Relaxed point defects in SrMgSbF (P4/nmm)

Each is one defect in a periodic cell, named by the atoms that it adds and removes. Nearby atoms may have rearranged, and its site needn't be the most stable one. Unless it was free, the lattice is the bulk crystal's, which may come from another functional.

One F vacancy (F11Mg12Sb12Sr12, charge -1), loosely relaxed in r2SCAN:
47
Lattice="-4.4665 8.9331 0 -4.4665 0 -9.4463 -8.9331 -8.9331 0" pbc="T T T"
F -14.516 -3.375 -9.422
F -10.034 -3.348 -9.43
F -7.824 3.339 -9.442
Sr -12.293 -7.82 -8.254
Sr -12.275 -3.356 -8.208
Sr -7.801 -3.35 -8.232
Sr -12.246 1.133 -8.246
Sr -7.81 1.107 -8.208
Sr -7.827 5.573 -8.225
Sb -14.515 -1.087 -6.585
Sb -10.045 -5.57 -6.548
Sb -10.052 -1.112 -6.504
Sb -5.583 -1.138 -6.522
Sb -10.039 3.349 -6.479
Sb -5.597 3.363 -6.492
Mg -14.497 1.116 -4.761
Mg -7.79 7.808 -4.752
Mg -12.271 -5.575 -4.748
Mg -7.833 -5.59 -4.726
Mg -10.046 -3.344 -4.735
Mg -5.589 -3.339 -4.71
Mg -12.305 -1.106 -4.723
Mg -7.819 -1.101 -4.715
Mg -10.05 1.1 -4.699
Mg -5.606 1.103 -4.73
Mg -7.811 3.334 -4.686
Mg -5.585 5.609 -4.714
Sb -3.347 1.115 -2.985
Sb -12.268 -3.368 -2.948
Sb -7.823 -3.348 -2.947
Sb -12.282 1.118 -2.937
Sb -7.829 1.104 -2.912
Sb -7.836 5.595 -2.935
Sr -10.058 -5.579 -1.209
Sr -5.576 -1.124 -1.212
Sr -10.038 3.33 -1.158
Sr -5.563 3.352 -1.243
Sr -5.591 7.814 -1.238
Sr -10.044 -1.107 -1.141
F -7.855 -5.531 -0.001
F -12.34 -1.171 -0.02
F -7.765 -1.172 -0.006
F -3.344 -1.109 -0.005
F -5.544 1.122 -0.016
F -1.136 1.11 -0.011
F -7.748 3.39 -0.008
F -5.578 5.568 -0.02

One F vacancy (F11Mg12Sb12Sr12, atomic moments summing to 0.2 μB), loosely relaxed in r2SCAN:
47
Lattice="-4.4665 8.9331 0 -4.4665 0 -9.4463 -8.9331 -8.9331 0" pbc="T T T"
F -12.3 -5.56 -9.441
F -14.513 -3.374 -9.438
F -10.032 -3.338 -9.44
F -7.803 -1.117 -9.443
F -7.811 3.35 -9.445
Sr -12.322 -7.823 -8.231
Sr -12.269 -3.357 -8.225
Sr -7.792 -3.349 -8.23
Sr -12.208 1.117 -8.233
Sr -7.801 1.111 -8.233
Sr -7.813 5.569 -8.223
Sb -10.036 -5.596 -6.537
Sb -14.503 -1.108 -6.532
Sb -10.033 -1.112 -6.501
Sb -5.585 -1.115 -6.493
Sb -10.031 3.341 -6.491
Sb -5.59 3.34 -6.494
Mg -10.036 -3.364 -4.752
Mg -12.267 -5.6 -4.748
Mg -12.273 -1.112 -4.728
Mg -7.815 -1.111 -4.703
Mg -14.495 1.112 -4.729
Mg -10.036 1.11 -4.7
Mg -5.588 1.111 -4.697
Mg -12.279 3.333 -4.728
Mg -7.808 3.34 -4.697
Mg -10.045 5.584 -4.719
Mg -5.573 5.588 -4.739
Mg -7.797 7.823 -4.745
Sb -12.262 -3.364 -2.97
Sb -3.334 1.111 -2.953
Sb -7.819 -3.362 -2.944
Sb -12.263 1.105 -2.924
Sb -7.822 1.113 -2.899
Sb -7.807 5.597 -2.949
Sr -10.048 -5.587 -1.217
Sr -10.046 -1.162 -1.188
Sr -5.564 -1.117 -1.213
Sr -10.031 3.389 -1.201
Sr -5.56 3.356 -1.226
Sr -5.583 7.811 -1.223
F -12.305 -1.15 -0.001
F -7.779 -1.143 0
F -5.544 1.116 -0.012
F -1.125 1.107 -0.005
F -7.771 3.376 -0.005
F -5.567 5.575 -0.006

One F vacancy (F23Mg24Sb24Sr24, charge +1), relaxed in r2SCAN:
95
Lattice="8.9331 -4.4665 -9.4463 8.9331 4.4665 9.4463 4.4665 -8.9331 9.4463" pbc="T T T"
Mg 10.054 -5.578 -4.743
Mg 7.803 -3.357 -4.703
Mg 12.281 -3.353 -4.724
Sb 10.075 -7.811 -2.971
Sb 5.58 -3.375 -2.93
Sb 10.047 -3.357 -2.95
Sr 3.356 -1.315 -1.294
Sr 12.273 -10.036 -1.211
Sr 7.823 -5.596 -1.205
Sr 12.28 -5.587 -1.208
Sr 7.83 -1.131 -1.201
Sr 12.287 -1.127 -1.211
F 7.824 -7.825 0.001
F 12.28 -7.821 0.006
F 10.052 -5.595 0.002
F 14.508 -5.584 0.006
F 7.82 -3.359 0.005
F 12.285 -3.362 0.003
F 16.746 -3.336 0.004
F 1.135 -1.097 0.008
F 5.571 -1.107 0.009
F 10.062 -1.13 0.003
F 14.511 -1.122 0.005
Sr 10.046 -7.826 1.216
Sr 14.5 -7.814 1.223
Sr 5.599 -3.371 1.217
Sr 10.058 -3.367 1.209
Sr 14.508 -3.356 1.215
Sr 14.311 -12.286 1.329
Sb 16.746 -10.115 2.871
Sb 16.746 -5.582 2.934
Sb 3.351 -1.063 2.876
Sb 12.248 -10.037 2.986
Sb 7.822 -5.586 2.966
Sb 12.265 -5.616 2.979
Sb 7.838 -1.12 2.953
Sb 12.285 -1.139 2.956
Sb 16.733 -1.126 2.958
Mg 14.52 -10.066 4.708
Mg 7.817 -7.816 4.745
Mg 16.752 -7.837 4.669
Mg 14.521 -5.6 4.725
Mg 18.985 -5.595 4.716
Mg 12.284 -3.373 4.732
Mg 16.754 -3.364 4.733
Mg 3.351 -3.344 4.666
Mg 7.815 -3.345 4.724
Mg 5.581 -1.1 4.696
Mg 10.061 -1.126 4.731
Mg 14.509 -1.138 4.738
Mg 7.833 1.116 4.745
Mg 12.287 1.095 4.722
Mg 10.029 -10.052 4.774
Mg 12.269 -7.823 4.792
Mg 5.593 -5.593 4.752
Mg 10.037 -5.596 4.761
Sb 14.541 -7.843 6.49
Sb 18.966 -7.835 6.487
Sb 14.519 -3.37 6.506
Sb 5.563 -3.324 6.477
Sb 10.049 -3.344 6.511
Sb 5.588 1.115 6.492
Sb 10.057 1.097 6.517
Sb 5.638 -7.819 6.587
Sb 9.995 -7.823 6.593
Sr 7.808 -5.387 8.14
Sr 12.295 -5.583 8.237
Sr 16.753 -5.586 8.227
Sr 12.291 -1.155 8.25
Sr 7.814 -1.089 8.25
Sr 7.807 3.352 8.243
F 12.337 -7.819 9.444
F 16.753 -7.82 9.445
F 21.162 -7.808 9.447
F 5.596 -5.598 9.449
F 14.529 -5.597 9.444
F 18.977 -5.588 9.444
F 10.036 -5.609 9.456
F 12.286 -3.372 9.457
F 7.809 -3.308 9.458
F 10.055 -1.123 9.459
F 14.527 -1.136 9.455
F 12.288 1.061 9.468
Sr 14.553 -7.827 10.66
Sr 18.95 -7.821 10.666
Sr 10.057 -3.356 10.667
Sr 14.53 -3.368 10.659
Sr 10.042 1.109 10.665
Sr 10.253 -7.818 10.768
Sb 12.319 -5.572 12.429
Sb 16.75 -5.588 12.424
Sb 12.304 -1.15 12.41
Mg 10.047 -5.596 14.149
Mg 14.539 -5.584 14.22
Mg 12.3 -3.354 14.231
